Relaxed surfaces of GaAl3As4 (P-43m)

Miller indices refer to the conventional cell with roughly a = 5.7 Å. A slab's termination, or an adsorbate's site, needn't be the most stable one. Unless it was free, the lattice is the bulk crystal's, which may come from another functional.

A (310) slab (18 Al, 24 As and 6 Ga atoms), relaxed in r2SCAN with the first 24 atoms held:
48
Lattice="5.6761 0 0 0 17.9493 0 0 0 27.4019" pbc="T T F"
Al 2.838 4.487 11.457
As 4.255 8.978 11.459
Al 2.838 13.462 11.457
As 4.255 17.946 11.456
Ga 0 1.795 12.355
As 1.421 6.281 12.358
Al 0 10.77 12.355
As 1.421 15.258 12.352
As 4.255 3.593 13.254
Al 2.838 8.077 13.252
As 4.255 12.561 13.251
Al 2.838 17.052 13.252
Al 0 5.385 14.15
As 1.421 9.874 14.147
Ga 0 14.359 14.15
As 1.421 0.896 14.153
Al 2.838 2.692 15.047
As 4.255 7.177 15.046
Al 2.838 11.667 15.047
As 4.255 16.157 15.049
Al 0 0 15.945
As 1.421 4.489 15.942
Ga 0 8.975 15.945
As 1.421 13.46 15.948
As 4.009 1.971 7.746
Ga 5.645 0.414 8.151
As 1.558 16.815 8.692
Al 5.193 3.476 9.284
As 4.007 5.518 9.506
As 4.067 14.481 9.512
Al 2.786 0.822 9.649
Ga 0.018 12.915 9.915
As 1.424 2.676 10.541
As 1.64 11.437 10.543
Al 5.648 16.119 10.548
Ga 5.294 6.941 10.959
Al 2.453 6.514 16.449
As 4.48 2.024 16.847
As 4.189 10.794 16.906
Al 2.836 15.296 16.877
Al 2.846 0.512 17.375
Al 5.623 12.664 17.765
As 1.117 7.888 17.904
As 1.221 16.918 17.886
Al 2.253 9.939 18.15
As 4.361 14.562 18.731
Al 2.858 12.815 18.756
As 1.158 11.51 19.637
